Relaxed structures: amorphous Ge21Sb13S40Te26

A learned potential made each cell by melting and quenching, and DFT then relaxed it at 0 K.

A cell of the glass, with its volume free (Ge20S38Sb12Te25), relaxed in r2SCAN+rVV10:
95
Lattice="14.1063 0 0 0 14.1063 0 0 0 14.1063" pbc="T T T"
Te 9.076 6.462 0.04
Ge 1.491 9.032 0.437
Te 10.191 12.086 0.437
Te 1.72 6.352 0.638
Te 6.472 7.319 1.046
S 7.06 0.587 1.148
Ge 12.847 1.203 1.171
S 6.64 10.986 1.212
S 4.692 3.808 1.304
Te 8.86 4.135 1.546
Te 13.216 8.985 1.525
S 13.803 13.3 1.475
S 0.067 2.929 1.577
Te 3.267 10.313 1.813
Ge 7.991 12.704 1.776
Ge 6.441 4.982 2.096
S 10.881 1.319 2.217
S 10.142 9.155 2.686
Ge 11.657 11.005 2.809
S 2.765 0.275 2.887
S 12.014 5.956 3.017
Ge 0.778 13.606 3.396
Ge 0.057 2.968 3.818
S 7.736 13.107 3.922
S 5.286 1.847 4.097
Ge 11 7.669 4.105
Te 0.724 7.874 4.165
Ge 2.18 10.217 4.199
S 2.066 3.752 4.284
S 6.153 5.361 4.311
S 0.516 11.729 4.579
S 13.803 0.945 4.768
Te 12.078 4.252 4.767
Te 6.95 9.712 4.817
Sb 3.032 1.534 5.007
Ge 9.028 11.474 4.98
S 9.339 6.511 5.063
Ge 6.304 3.379 5.306
S 8.283 2.304 5.419
Te 12.666 8.861 5.762
Te 4.574 12.685 6.231
Te 2.579 6.939 6.29
Ge 8.222 8.045 6.268
Sb 3.908 9.973 6.362
S 12.182 12.475 7.087
Te 8.044 12.872 7.211
S 5.457 3.785 7.351
S 10.984 1.653 7.512
Ge 8.949 2.497 7.529
S 6.56 7.21 7.573
Te 10.024 9.181 7.8
S 9.158 4.677 7.869
Te 2.189 13.095 7.866
Ge 10.514 13.577 7.892
Sb 0.9 5.408 7.988
Te 1.623 10.344 8.04
Te 1.755 2.702 8.215
Ge 7.018 5.149 8.23
Sb 11.667 6.54 8.757
S 7.577 1.566 9.059
S 5.929 10.395 9.121
S 13.41 8.139 9.339
Sb 8.314 11.021 9.423
Te 13.884 14.04 9.535
S 4.611 0.852 9.836
Sb 12.467 11.62 9.792
S 10.477 13.108 10.112
Sb 3.702 3.151 10.221
S 12.676 4.581 10.158
Te 2.333 6.225 10.24
S 6.793 5.051 10.456
S 10.046 6.725 10.655
Ge 7.725 3.011 10.769
Sb 3.572 13.053 10.885
Sb 5.678 8.762 10.966
S 9.893 2.908 11.24
Ge 10.909 4.891 11.587
Ge 13.562 8.017 11.61
Te 1.14 14.077 11.914
Te 1.583 9.546 11.961
S 7.824 9.318 12.117
S 7.454 12.887 12.06
Sb 0.201 5.447 12.21
Te 11.352 9.315 12.279
S 6.429 2.47 12.502
S 4.648 10.313 12.588
Te 12.763 11.657 12.699
Te 2.501 2.922 12.792
S 12.28 1.263 13.14
Ge 6.693 11.022 13.115
Ge 6.229 0.31 13.188
S 4.199 13.65 13.364
Sb 4.097 5.227 13.509
S 11.654 5.178 13.6
Sb 9.975 0.955 14.047

A cell of the glass, with its volume free (Ge21S40Sb14Te26), relaxed in r2SCAN+rVV10:
101
Lattice="14.4593 0 0 0 14.4593 0 0 0 14.4593" pbc="T T T"
Sb 7.134 12.526 0.036
S 5.259 14.216 0.067
S 6.038 6.907 0.247
S 5.234 3.347 0.33
Te 1.907 1.85 0.685
Te 9.429 5.507 0.897
Te 13.742 10.198 0.866
Ge 4.039 12.641 1.017
S 2.759 5.655 1.188
S 5.517 10.993 1.219
Sb 14.342 14.446 1.305
Ge 12.626 7.939 1.385
Ge 9.242 8.024 1.777
Te 12.41 1.727 2.325
Te 8.296 13.796 2.281
S 13.984 6.487 2.425
S 2.069 9.043 2.545
S 3.255 13.68 2.845
Sb 3.736 7.206 2.858
S 11.091 8.423 2.945
S 7.483 8.439 3.124
Te 10.196 11.952 3.091
Ge 8.769 4.681 3.236
S 6.546 4.741 3.355
Sb 0.059 3.248 3.465
S 9.435 2.575 3.567
Ge 0.733 7.781 3.795
S 0.596 11.887 4.146
Te 5.68 1.23 4.473
Ge 2.766 12.234 4.514
S 2.208 6.3 4.612
S 4.168 10.515 4.603
S 9.635 5.944 4.861
Sb 11.523 13.885 4.889
Te 1.143 1.215 5.06
Ge 8.128 7.578 5.09
Ge 8.073 1.937 5.253
S 13.783 8.661 5.285
Te 12.888 4.437 5.454
Ge 6.346 4.751 5.589
Te 4.258 3.206 5.876
Ge 14.304 10.789 5.959
S 6.279 6.881 6.215
Te 8.997 14.191 6.254
Sb 5.381 11.833 6.379
S 3.405 13.31 6.365
Te 9.358 9.338 6.471
S 7.941 3.62 6.724
Te 11.904 2.256 6.802
Ge 2.543 8.948 6.883
Te 12.105 11.831 6.865
Sb 11.133 7.296 7.411
Sb 0.214 2.079 7.576
S 1.273 10.763 7.617
S 0.454 14.21 8.234
Te 4.79 9.817 8.344
S 12.432 8.927 8.768
Sb 5.26 2.574 8.86
Te 1.586 6.994 8.859
S 5.543 13.848 8.86
S 5.344 5.099 8.979
Te 8.977 12.055 9.133
S 2.859 2.434 9.152
Te 12.472 5.062 9.629
Te 9.929 6.082 9.654
Te 8.757 1.784 9.781
Sb 3.471 12.579 9.792
Ge 13.654 7.398 9.879
Ge 3.097 8.703 10.439
Sb 11.431 13.348 10.384
Ge 0.043 14.142 10.529
Sb 7.315 13.858 10.6
S 14.161 2.015 10.756
S 6.278 7.751 10.96
S 1.593 10.559 10.958
Ge 5.617 5.646 11.086
Te 8.678 10.179 11.07
S 5.234 1.736 11.456
Ge 2.663 2.1 11.473
S 2.328 14.143 11.463
Te 12.35 11.012 11.6
S 4.816 11.653 11.74
S 7.37 4.688 12.085
Ge 9.628 1.555 12.2
S 3.685 5.343 12.178
Te 14.14 8.015 12.373
S 10.062 13.833 12.407
Ge 2.96 10.858 12.713
Ge 13.284 2.078 12.81
S 11.212 2.997 12.837
Ge 6.419 2.896 12.956
Sb 5.845 8.828 13.158
S 3.342 8.753 13.368
S 13.339 14.403 13.525
Te 12.096 6.551 13.659
S 8.079 1.702 13.843
Te 0.188 3.804 14.209
Te 9.106 9.662 14.162
Sb 11.454 11.5 14.242
Ge 4.468 5.384 14.272
S 2.151 12.047 14.423

A cell of the glass, with its volume free (Ge21S40Sb12Te26), relaxed in r2SCAN+rVV10:
99
Lattice="14.2805 0 0 0 14.2805 0 0 0 14.2805" pbc="T T T"
Te 2.884 0.885 0.12
Ge 8.968 4.288 0.315
S 8.276 6.473 0.35
Te 2.631 9.424 0.487
Ge 12.326 7.702 0.639
Ge 0.659 11.118 0.567
S 11.126 4.102 0.958
Sb 8.736 11.642 1.013
Te 0.126 6.328 1.344
S 4.936 5.111 1.365
Sb 4.869 10.657 1.807
S 3.821 12.874 1.984
S 7.87 13.755 2.02
S 8.075 3.174 2.07
Sb 5.464 7.139 2.593
Ge 10.222 3.083 2.705
Te 2.154 3.585 2.692
Te 0.069 12.433 2.836
S 11.155 1.059 2.907
Te 10.999 7.659 2.932
S 5.407 1.488 3.402
Ge 9.4 14.087 3.585
Ge 13.434 6.993 3.676
Ge 2.532 12.345 3.729
Te 14.061 2.997 3.931
S 7.139 6.169 4.15
S 10.566 12.301 4.171
Te 3.375 7.001 4.548
S 0.29 8.741 4.524
Ge 13.015 10.416 4.506
S 10.35 4.215 4.602
S 3.142 10.405 4.565
S 6.085 12.517 4.771
Ge 4.889 0.059 5.033
Sb 6.403 3.062 5.008
S 6.44 9.472 5.01
Te 3.503 4.293 5.071
S 2.684 13.985 5.229
S 8.53 0.976 5.299
Te 13.856 5.224 5.54
Sb 9.312 10.46 5.506
Sb 10.605 2.231 6.038
Ge 4.94 10.961 6.118
Sb 6.349 7.338 6.2
S 0.207 11.448 6.4
Te 9.109 7.259 7.061
S 11.275 10.181 7.106
Te 5.342 1.454 7.168
S 8.418 11.967 7.277
S 11.726 13.743 7.798
S 13.333 2.945 7.98
Te 9.036 3.552 7.966
Te 13.089 7.647 8.068
S 2.576 9.599 8.059
Ge 0.334 9.842 8.058
Ge 13.742 12.821 8.123
Ge 10.449 11.913 8.192
S 1.051 0.024 8.34
S 2.378 6.252 8.626
Sb 8.107 0.978 8.863
S 2.618 2.756 9.146
Ge 12.218 4.593 9.206
Ge 8.69 8.136 9.49
S 6.62 9.101 9.458
Sb 4.189 12.502 9.558
S 13.834 11.211 9.676
Sb 0.333 2.001 9.84
Te 5.646 5.322 9.796
Ge 0.546 6.779 9.764
Ge 3.111 4.693 10.077
Ge 3.008 9.062 10.216
S 6.607 2.236 10.313
S 10.306 11.765 10.401
Ge 5.155 7.78 10.595
Te 6.856 12.766 10.602
Sb 10.79 9.385 10.698
S 14.033 5.02 10.817
S 8.772 6.283 10.844
S 3.519 0.041 11.044
Te 10.412 0.835 10.984
S 1.083 8.431 11.192
S 3.436 10.96 11.327
Te 11.541 3.283 11.482
Ge 5.631 0.591 11.553
Te 2.728 5.19 12.592
S 9.27 9.379 12.683
S 8.244 3.411 12.769
Ge 9.404 7.172 12.821
S 5.571 7.863 12.797
Te 0.399 12.868 12.854
Sb 5.563 5.353 13.136
S 11.536 6.565 13.088
Te 9.064 0.77 13.438
Te 0.871 2.705 13.601
S 10.183 12.75 13.713
Te 6.298 11.477 13.818
Te 5.381 1.787 13.889
Te 12.671 10.118 14.02
Te 13.329 0.575 14.111

A cell of the glass, with its volume free (Ge21S40Sb14Te26), relaxed in r2SCAN+rVV10:
101
Lattice="14.5507 0 0 0 14.5507 0 0 0 14.5507" pbc="T T T"
Te 9.958 14.147 0.011
Ge 8.93 5.493 0.244
Ge 3.617 10.137 0.348
Sb 1.085 12.538 0.506
S 1.82 8.856 0.766
Sb 9.605 2.054 1.393
S 7.063 4.978 1.377
S 14.498 4.972 1.612
S 12.069 2.172 1.652
Te 2.973 14.364 1.785
S 10.289 6.075 1.926
Sb 1.681 3.221 2.045
S 7.644 8.881 2.226
S 4.38 10.799 2.33
Te 10.588 11.404 2.268
Te 6.18 1.638 3.019
Sb 5.228 8.51 2.957
Te 13.591 13.089 2.954
Te 12.325 9.465 3.21
S 3.273 4.681 3.284
Sb 8.254 5.93 3.344
Ge 12.613 0.919 3.395
Sb 8.462 10.104 4.198
Sb 1.423 14.082 4.203
Te 0.252 2.176 4.36
S 9.197 3.765 4.371
S 2.552 8.284 4.417
Sb 4.618 14.52 4.615
Te 0.139 6.556 4.809
Sb 10.497 8.022 4.759
Ge 7.271 2.863 5.005
Te 10.643 0.69 5.133
Te 12.389 4.893 5.074
Ge 3.939 4.202 5.379
S 6.125 4.79 5.376
Te 6.953 13.065 5.381
Te 11.014 12.543 5.532
Te 6.148 8.766 5.593
Ge 2.413 9.778 5.947
S 3.471 11.75 5.871
S 0.285 10.454 6.006
Te 3.593 1.948 6.533
S 11.631 8.835 6.838
S 3.357 5.798 6.928
Ge 1.13 5.775 7.058
Te 7.613 1.378 7.173
Sb 5.524 11.522 7.285
Te 0.048 14.286 7.43
Sb 12.78 3.592 7.496
S 8.865 6.951 7.578
S 0.662 3.709 7.734
Ge 0.36 11.821 7.759
Te 9.521 3.086 8.157
Ge 11.106 12.665 8.205
Te 3.033 8.843 8.427
Ge 10.795 7.587 8.484
Te 8.737 11.349 8.471
S 5.154 13.765 8.581
S 6.046 5.311 8.719
Ge 8.262 5.207 8.868
Te 0.449 7.369 9.042
Te 12.845 10.789 9.071
Te 12.458 5.743 9.453
Te 2.204 11.22 9.548
Sb 10.806 0.051 10.175
S 3.187 4.378 10.338
S 6.993 8.357 10.443
S 10.647 8.573 10.533
Ge 8.745 9.774 10.538
S 12.878 1.3 10.554
Ge 5.402 4.48 10.668
Ge 5.536 13.331 10.694
S 6.313 2.464 10.781
S 9.077 5.349 10.917
Sb 0.254 14.362 10.948
S 5.341 11.139 11.024
Ge 13.275 12.156 11.305
S 7.617 13.955 11.305
S 11.142 12.736 11.688
Ge 7.669 6.779 11.869
S 4.032 14.421 11.958
Ge 2.565 4.238 12.448
Ge 5.203 1.654 12.536
S 5.81 5.708 12.49
S 0.385 3.817 12.576
S 8.624 10.576 12.644
Sb 0.978 8.831 12.985
Ge 6.412 10.766 12.972
Te 13.398 10.677 13.444
Te 9.917 3.483 13.539
S 13.703 7.227 13.535
S 2.852 11.656 13.46
Ge 7.594 13.986 13.559
S 3.838 2.932 13.731
S 2.606 6.08 13.729
S 8.723 7.446 13.69
Te 14.449 0.174 13.769
S 5.261 9.013 13.802
Ge 0.446 5.522 14.076
S 6.586 1.305 14.243
S 6.319 12.39 14.479

A cell of the glass, with its volume free (Ge21S40Sb12Te26), relaxed in r2SCAN+rVV10:
99
Lattice="14.5065 0 0 0 14.5065 0 0 0 14.5065" pbc="T T T"
Te 6.012 13.957 0.028
S 3.311 11.249 0.288
S 1.961 6.133 0.486
Te 9.118 10.636 0.54
S 7.014 2.791 0.761
Ge 5.044 3.778 0.833
Ge 14.379 5.796 1.256
Te 0.359 12.877 1.342
Sb 1.156 8.993 1.542
Sb 10.984 5.272 1.782
S 3.722 2.325 1.94
S 5.262 5.754 1.879
Te 12.147 13.109 1.905
Te 13.672 3.579 2.173
Ge 3.162 6.33 2.402
S 14.054 7.458 2.701
S 3.231 8.482 2.86
S 9.69 3.578 2.978
Te 8.814 10.188 3.258
Sb 4.469 0.401 3.388
S 9.873 14.317 3.423
Te 0.556 11.019 3.507
Sb 12.078 10.856 3.614
Te 6.687 11.82 3.827
S 10.603 6.759 3.879
S 2.28 5.173 4.076
S 6.583 1.277 4.316
Ge 7.923 14.003 4.522
Sb 4.281 3.864 4.621
Ge 9.493 5.033 4.656
S 7.302 5.442 4.991
Te 2.829 1.538 5.368
Ge 10.811 13.958 5.453
Te 3.505 11.424 5.591
S 11.736 11.958 5.783
S 12.18 1.161 5.937
S 0.505 13.563 5.941
S 1.515 8.267 6.002
S 5.985 8.595 6.213
S 13.538 5.427 6.283
S 10.215 4.03 6.513
S 8.85 14.029 6.564
S 9.353 8.637 6.761
S 4.508 4.864 6.918
Ge 6.725 4.699 7.021
Ge 14.256 7.366 7.038
S 12.632 8.909 6.96
Ge 13.853 0.475 7.289
Ge 4.992 10.255 7.34
Ge 1.848 12.448 7.336
Ge 11.637 5.399 7.519
S 0.502 2.303 7.771
Ge 7.475 8.055 7.785
S 7.424 2.773 7.869
S 6.376 11.916 7.931
Ge 11.018 7.75 7.99
Ge 1.807 9.051 8.099
Sb 5.261 1.498 8.207
S 0.578 10.902 8.375
S 7.536 6.014 8.622
S 9.986 11.396 8.827
S 3.824 9.293 9
S 0.66 7.408 9.119
Te 3.19 13.63 9.163
Ge 7.835 11.047 9.386
Te 13.373 13.777 9.535
Te 12.154 4.127 9.698
Te 10.072 0.77 9.766
S 7.153 8.987 9.786
Te 3.647 3.236 9.911
Sb 1.353 1.266 10.019
S 6.245 0.264 10.174
Te 10.872 8.188 10.548
Ge 9.944 12.772 10.613
Ge 7.972 1.296 11.21
Te 7.64 3.898 11.367
S 7.922 12.094 11.351
Sb 14.175 9.956 11.581
S 4.559 11.343 11.698
Sb 10.811 5.59 11.78
Sb 12.391 0.924 12.022
Te 0.092 3.501 12.012
S 1.847 8.861 12.176
S 0.792 12.075 12.208
Sb 4.756 2.048 12.285
Te 11.687 12.585 12.501
Ge 2.605 10.889 12.673
Te 2.632 0.27 12.777
Te 13.386 6.476 13.232
S 3.984 4.134 13.429
Te 8.475 0.092 13.543
Ge 5.356 11.527 13.802
Ge 8.367 3.976 13.88
Te 10.752 2.936 14.032
Te 12.752 9.125 13.97
S 13.737 0.447 14.16
Te 6.824 9.42 14.223
Sb 1.01 2.179 14.292
Te 8.752 6.431 14.496

A cell of the glass, with its volume free (Ge21S40Sb14Te26), relaxed in r2SCAN+rVV10:
101
Lattice="14.5061 0 0 0 14.5061 0 0 0 14.5061" pbc="T T T"
S 0.452 5.45 0.071
S 4.493 1.516 0.226
S 0.542 9.079 0.338
S 7.58 0.28 0.518
Ge 2.609 5.088 0.603
Ge 7.822 8.544 0.728
S 7.565 6.315 0.772
Sb 6.575 11.837 0.775
S 10.067 2.893 0.932
Ge 11.71 1.375 1.078
Ge 6.4 2.102 1.449
Ge 0.041 7.205 1.418
Te 3.827 7.121 1.514
Ge 11.443 8.729 1.499
S 6.092 9.574 1.719
Te 4.044 13.054 1.654
S 12.403 6.763 1.937
S 13.613 2.009 2.083
S 11.032 14 2.067
S 2.529 3.497 2.162
S 9.368 8.815 2.324
Ge 8.796 14.175 2.265
Te 12.356 10.93 2.426
S 7.917 12.239 2.845
Te 2.676 11.014 2.916
Ge 9.525 2.948 3.117
S 8.093 4.629 3.391
Te 1.638 7.448 3.441
Sb 4.434 4.246 3.541
S 8.624 1.106 4.003
Te 5.152 1.416 4.064
Ge 13.064 2.555 4.204
S 11.236 3.832 4.197
Te 2.483 0.68 4.285
S 14.497 4.123 4.796
S 4.875 8.533 5.068
Sb 2.584 12.547 5.34
Te 13.16 0.209 5.432
Te 13.931 8.163 5.353
S 3.024 4.664 5.528
Ge 8.225 5.102 5.581
Sb 11.011 9.709 5.575
S 5.052 12.376 5.667
Te 8.25 7.641 5.844
S 9.305 11.633 5.991
Sb 13.012 5.631 6.157
S 6.263 4.419 6.517
Sb 3.058 7.603 6.525
Ge 4.909 10.283 6.471
S 9.467 3.692 6.831
Te 12.88 11.373 6.991
Sb 3.773 3 7.234
S 2.8 10.066 7.204
Ge 10.587 12.397 7.604
Te 10.461 7.812 7.727
Ge 12.309 0.878 7.84
S 12.293 3.11 7.946
S 0.291 5.567 7.919
S 10.204 0.097 7.95
Ge 7.583 3.429 8.012
Te 1.516 1.685 8.348
Te 6.659 9.853 8.346
S 6.849 1.406 8.453
Te 4.701 7.007 8.745
Ge 14.346 3.58 8.837
Sb 7.079 12.627 8.844
Sb 0.412 8.386 9.142
Te 3.403 4.703 9.447
Te 4.261 13.175 9.565
Te 0.834 11.292 9.718
S 13.234 0.253 9.83
Te 9.74 11.15 9.786
S 7.67 4.606 9.916
Te 12.296 8.25 10.037
Sb 10.113 4.69 10.395
Sb 3.494 10.492 10.369
Ge 7.203 1.61 10.812
S 10.22 2.255 11.117
S 4.744 1.727 11.216
S 7.437 13.6 11.223
Ge 12.414 1.842 11.287
S 1.584 7.913 11.251
Te 13.815 4.013 11.355
Sb 9.936 13.353 11.592
Te 5.993 7.51 12.043
Te 13.879 11.376 12.199
Ge 4.424 13.996 12.307
S 2.111 14.354 12.443
S 9.695 5.749 12.575
Sb 14.047 8.422 12.667
Te 7.955 9.334 12.707
S 3.349 4.589 13.003
Ge 4.837 2.957 13.113
Ge 7.515 5.718 13.135
Te 3.61 10.691 13.167
Te 12.782 0.374 13.42
S 7.014 3.526 13.356
S 9.681 12.06 13.669
S 11.334 9.071 13.81
Sb 1.739 12.615 14.067
Ge 11.857 11.319 14.244
